Relaxed structures: Zr2S3

Films of Zr2S3 with (010) faces were cut to different thicknesses. Each has the bulk's composition, and bare surfaces. The in-plane lattice was held at the bulk's, and all atoms relaxed.

The (010) surface of Zr2S3 (C2/m), 5.4 Å film, relaxed in r2SCAN:
10
Lattice="6.3448 -0.0106 0 -2.0697 5.9408 0 0 0 16.6961" pbc="T T F"
S 4.33 1.413 6.484
S -0.055 4.517 6.484
Zr 0 0 6.929
Zr 3.172 -0.005 8.348
S 1.217 1.692 8.348
Zr -1.035 2.97 8.348
S 3.058 4.238 8.348
Zr 0 0 9.768
S 4.33 1.413 10.212
S -0.055 4.517 10.212

The (010) surface of Zr2S3 (C2/m), 5.4 Å film, relaxed in PBEsol:
10
Lattice="6.2768 0 0 -2.0378 5.8365 0 0 0 16.6961" pbc="T T F"
S 4.27 1.406 6.485
S -0.031 4.431 6.485
Zr 0 0 6.925
Zr 3.138 0 8.348
S 1.209 1.672 8.348
Zr -1.019 2.918 8.348
S 3.03 4.165 8.348
Zr 0 0 9.771
S 4.27 1.406 10.211
S -0.031 4.431 10.211

The (010) surface of Zr2S3 (C2/m), 10.7 Å film, relaxed in r2SCAN:
20
Lattice="6.3448 -0.0106 0 -2.0697 5.9408 0 0 0 22.0573" pbc="T T F"
S 4.351 1.396 6.433
S -0.076 4.534 6.433
Zr 0 0 6.929
Zr 3.172 -0.005 8.303
Zr -1.035 2.97 8.334
S 1.144 1.607 8.382
S 3.131 4.323 8.382
S 4.18 1.476 10.14
S 0.095 4.454 10.14
Zr 0 0 10.169
S 1.13 1.484 11.918
Zr -1.035 2.97 11.888
S 3.145 4.446 11.918
Zr 0 0 13.724
S 4.166 1.353 13.675
S 0.109 4.577 13.675
Zr 2.138 2.965 13.754
Zr -1.035 2.97 15.129
S 0.958 1.564 15.624
S 3.317 4.366 15.624

The (010) surface of Zr2S3 (C2/m), 10.7 Å film, relaxed in PBEsol:
20
Lattice="6.2768 0 0 -2.0378 5.8365 0 0 0 22.0573" pbc="T T F"
S 4.301 1.392 6.48
S -0.062 4.444 6.48
Zr 0 0 6.989
Zr 3.138 0 8.339
S 1.149 1.604 8.427
Zr -1.019 2.918 8.395
S 3.09 4.233 8.427
Zr 0 0 10.189
S 4.102 1.454 10.176
S 0.137 4.383 10.176
S 1.156 1.464 11.882
Zr -1.019 2.918 11.868
S 3.083 4.372 11.882
S 4.109 1.315 13.631
S 0.13 4.522 13.631
Zr 0 0 13.662
Zr 2.12 2.918 13.719
Zr -1.019 2.918 15.068
S 0.957 1.526 15.577
S 3.282 4.311 15.577

The (010) surface of Zr2S3 (C2/m), 16.1 Å film, relaxed in r2SCAN:
30
Lattice="6.3448 -0.0106 0 -2.0697 5.9408 0 0 0 27.4185" pbc="T T F"
S 4.36 1.388 6.39
S -0.085 4.542 6.39
Zr 0 0 6.887
Zr 3.172 -0.005 8.278
S 1.15 1.618 8.326
Zr -1.035 2.97 8.286
S 3.125 4.312 8.326
Zr 0 0 10.094
S 4.168 1.47 10.103
S 0.107 4.461 10.103
Zr -1.035 2.97 11.751
S 1.122 1.483 11.892
S 3.153 4.447 11.892
Zr 0 0 13.709
S 4.272 1.498 13.709
Zr 2.138 2.965 13.709
S 0.004 4.432 13.709
S 1.122 1.483 15.526
S 3.153 4.447 15.526
Zr -1.035 2.97 15.667
Zr 0 0 17.325
S 4.168 1.47 17.315
S 0.107 4.461 17.315
Zr 3.172 -0.005 19.141
S 1.15 1.618 19.092
Zr -1.035 2.97 19.132
S 3.125 4.312 19.092
Zr 0 0 20.531
S 4.36 1.388 21.028
S -0.085 4.542 21.028

The (010) surface of Zr2S3 (C2/m), 16.1 Å film, relaxed in PBEsol:
30
Lattice="6.2768 0 0 -2.0378 5.8365 0 0 0 27.4185" pbc="T T F"
S 4.304 1.386 6.48
S -0.065 4.45 6.48
Zr 0 0 6.985
Zr 3.138 0 8.349
S 1.153 1.61 8.415
Zr -1.019 2.918 8.381
S 3.086 4.226 8.415
Zr 0 0 10.166
S 4.1 1.454 10.182
S 0.139 4.382 10.182
Zr -1.019 2.918 11.831
S 1.143 1.457 11.896
S 3.096 4.379 11.896
Zr 0 0 13.709
S 4.197 1.433 13.709
Zr 2.12 2.918 13.709
S 0.042 4.403 13.709
S 1.143 1.457 15.522
S 3.096 4.379 15.522
Zr -1.019 2.918 15.588
S 4.1 1.454 17.237
S 0.139 4.382 17.237
Zr 0 0 17.253
S 1.153 1.61 19.003
Zr -1.019 2.918 19.037
S 3.086 4.226 19.003
Zr 3.138 0 19.069
Zr 0 0 20.433
S 4.304 1.386 20.938
S -0.065 4.45 20.938

The (010) surface of Zr2S3 (C2/m), 21.4 Å film, relaxed in r2SCAN:
40
Lattice="6.3448 -0.0106 0 -2.0697 5.9408 0 0 0 32.7797" pbc="T T F"
S 4.361 1.389 6.338
S -0.086 4.541 6.338
Zr 0 0 6.837
Zr 3.172 -0.005 8.222
Zr -1.035 2.97 8.238
S 1.146 1.61 8.285
S 3.13 4.32 8.285
Zr 0 0 10.066
S 4.167 1.466 10.054
S 0.108 4.464 10.054
Zr -1.035 2.97 11.694
S 1.118 1.495 11.85
S 3.157 4.435 11.85
S 4.269 1.491 13.643
S 0.006 4.439 13.643
Zr 0 0 13.659
Zr 2.138 2.965 13.696
S 1.139 1.477 15.499
S 3.136 4.454 15.499
Zr -1.035 2.97 15.577
Zr 0 0 17.203
S 4.171 1.483 17.28
S 0.104 4.447 17.28
Zr 3.172 -0.005 19.084
S 1.041 1.469 19.136
Zr -1.035 2.97 19.12
S 3.234 4.461 19.136
S 4.191 1.465 20.929
S 0.084 4.465 20.929
Zr 0 0 21.086
S 1.143 1.493 22.726
Zr -1.035 2.97 22.713
S 3.133 4.437 22.726
Zr 0 0 24.542
S 4.164 1.35 24.494
S 0.111 4.58 24.494
Zr 2.138 2.965 24.558
Zr -1.035 2.97 25.943
S 0.949 1.571 26.442
S 3.327 4.359 26.442

The (010) surface of Zr2S3 (C2/m), 21.4 Å film, relaxed in PBEsol:
40
Lattice="6.2768 0 0 -2.0378 5.8365 0 0 0 32.7797" pbc="T T F"
S 4.308 1.386 6.474
S -0.069 4.45 6.474
Zr 0 0 6.984
Zr 3.138 0 8.341
S 1.152 1.608 8.416
Zr -1.019 2.918 8.381
S 3.087 4.228 8.416
Zr 0 0 10.168
S 4.099 1.449 10.177
S 0.14 4.387 10.177
Zr -1.019 2.918 11.809
S 1.141 1.467 11.898
S 3.098 4.37 11.898
Zr 0 0 13.698
S 4.198 1.432 13.69
Zr 2.12 2.918 13.729
S 0.041 4.405 13.69
S 1.149 1.45 15.533
S 3.09 4.386 15.533
Zr -1.019 2.918 15.562
Zr 0 0 17.218
S 4.109 1.468 17.247
S 0.13 4.369 17.247
Zr 3.138 0 19.051
S 1.06 1.486 19.09
Zr -1.019 2.918 19.082
S 3.179 4.35 19.09
S 4.117 1.451 20.882
S 0.122 4.385 20.882
Zr 0 0 20.971
S 1.159 1.469 22.602
Zr -1.019 2.918 22.611
S 3.08 4.367 22.602
Zr 0 0 24.398
S 4.106 1.31 24.363
Zr 2.12 2.918 24.439
S 0.133 4.527 24.363
Zr -1.019 2.918 25.796
S 0.95 1.532 26.306
S 3.289 4.304 26.306
